Relaxed crystal structures

CaSn2O3 (Pnma), relaxed in r2SCAN+rVV10:
{"group": "Pnma", "cell": {"a": 5.722, "b": 13.943, "c": 5.387}, "sites": [["Ca", "4c", 0.2269, 0.25, 0.0368], ["Sn", "8d", 0.2339, 0.6029, 0.0032], ["O", "4c", 0.3175, 0.25, 0.6193], ["O", "8d", 0.0074, 0.6429, 0.7196]]}
